Relaxed surfaces of HfZr5N5 (C2/m)

Miller indices refer to the conventional cell with roughly a = 10.3 Å, b = 4.6 Å, c = 6.5 Å, beta = 108.6°. A slab's termination, or an adsorbate's site, needn't be the most stable one. Unless it was free, the lattice is the bulk crystal's, which may come from another functional.

A (010) slab with H added as an adsorbate (HHf4N20Zr20), relaxed in r2SCAN with the first 22 atoms held:
45
Lattice="6.4528 0 0 -3.1749 9.7167 0 0 0 21.8856" pbc="T T F"
N 1.588 1.605 6.21
N 4.886 1.6 6.17
N -1.609 8.117 6.17
N 1.689 8.112 6.21
Zr 3.226 0 6.317
Zr 3.202 3.141 6.341
Zr 0.062 3.175 6.319
N 1.639 4.858 6.253
Zr 3.216 6.541 6.319
Zr 0.076 6.575 6.341
Hf 0 0 6.424
N 0 0 8.548
N 0.059 3.247 8.5
N 3.212 3.292 8.515
Zr -1.587 4.858 8.521
N 0.066 6.425 8.515
N 3.219 6.469 8.5
Zr 1.637 1.637 8.573
Zr 4.852 1.681 8.581
Hf 1.639 4.858 8.56
Zr -1.575 8.036 8.581
Zr 1.64 8.08 8.573
Hf 0 0 10.816
Zr -0.005 3.231 10.81
Zr 3.242 3.183 10.805
N 1.639 4.858 10.846
Zr 0.036 6.533 10.805
Zr 3.283 6.486 10.81
Zr 3.226 0 10.852
N 1.58 1.62 10.884
N 4.881 1.573 10.873
N -1.603 8.144 10.873
N 1.698 8.097 10.884
H 3.226 0 13.007
Zr 4.899 1.701 13.045
Hf 1.639 4.858 12.965
Zr -1.621 8.016 13.045
N 0 0 13.138
Zr 1.577 1.68 13.064
Zr -1.587 4.858 13.1
Zr 1.701 8.037 13.064
N 0.046 3.257 13.176
N 3.203 3.267 13.211
N 0.074 6.45 13.211
N 3.231 6.46 13.176

A (010) slab with H added as an adsorbate (HHf4N20Zr20), relaxed in r2SCAN with the first 22 atoms held:
45
Lattice="6.4528 0 0 -3.1749 9.7167 0 0 0 21.8856" pbc="T T F"
N 1.588 1.605 6.21
N 4.886 1.6 6.17
N -1.609 8.117 6.17
N 1.689 8.112 6.21
Zr 3.226 0 6.317
Zr 3.202 3.141 6.341
Zr 0.062 3.175 6.319
N 1.639 4.858 6.253
Zr 3.216 6.541 6.319
Zr 0.076 6.575 6.341
Hf 0 0 6.424
N 0 0 8.548
N 0.059 3.247 8.5
N 3.212 3.292 8.515
Zr -1.587 4.858 8.521
N 0.066 6.425 8.515
N 3.219 6.469 8.5
Zr 1.637 1.637 8.573
Zr 4.852 1.681 8.581
Hf 1.639 4.858 8.56
Zr -1.575 8.036 8.581
Zr 1.64 8.08 8.573
Hf 0.004 0.021 10.831
Zr -0.005 3.226 10.815
Zr 3.237 3.172 10.799
N 1.643 4.857 10.836
Zr 0.035 6.538 10.802
Zr 3.279 6.497 10.789
Zr 3.229 0.009 10.878
N 1.579 1.618 10.909
N 4.886 1.576 10.895
N 1.702 8.108 10.877
N -1.606 8.155 10.857
Hf 1.63 4.871 12.949
Zr -1.619 7.99 13.008
Zr 1.715 8.037 13.034
Zr 1.637 1.685 13.115
Zr 4.853 1.709 13.099
Zr -1.584 4.87 13.062
N 3.228 6.459 13.132
N 0.054 3.244 13.168
N 3.203 3.335 13.153
N 0.071 6.476 13.246
N -3.172 9.71 13.157
H 3.267 0.912 14.286

A (010) slab with H added as an adsorbate (HHf4N20Zr20), relaxed in r2SCAN with the first 22 atoms held:
45
Lattice="6.4528 0 0 -3.1749 9.7167 0 0 0 21.8856" pbc="T T F"
N 1.588 1.605 6.21
N 4.886 1.6 6.17
N -1.609 8.117 6.17
N 1.689 8.112 6.21
Zr 3.226 0 6.317
Zr 3.202 3.141 6.341
Zr 0.062 3.175 6.319
N 1.639 4.858 6.253
Zr 3.216 6.541 6.319
Zr 0.076 6.575 6.341
Hf 0 0 6.424
N 0 0 8.548
N 0.059 3.247 8.5
N 3.212 3.292 8.515
Zr -1.587 4.858 8.521
N 0.066 6.425 8.515
N 3.219 6.469 8.5
Zr 1.637 1.637 8.573
Zr 4.852 1.681 8.581
Hf 1.639 4.858 8.56
Zr -1.575 8.036 8.581
Zr 1.64 8.08 8.573
Hf 0 0 10.823
Zr 0.022 3.235 10.819
Zr 3.217 3.196 10.813
N 1.639 4.858 10.814
Zr 0.061 6.521 10.813
Zr 3.255 6.482 10.819
Zr 3.226 0 10.87
N 1.58 1.618 10.888
N 4.88 1.582 10.877
N -1.603 8.135 10.877
N 1.698 8.099 10.888
Zr 4.89 1.724 13.036
Zr -1.612 7.993 13.036
N 0 0 13.14
Zr 1.572 1.685 13.07
N 0.04 3.241 13.146
Zr -1.587 4.858 13.069
N 3.238 6.476 13.146
Zr 1.706 8.032 13.07
N 3.222 3.227 13.188
Hf 1.639 4.858 13.224
N 0.055 6.49 13.188
H 1.639 4.858 15.114
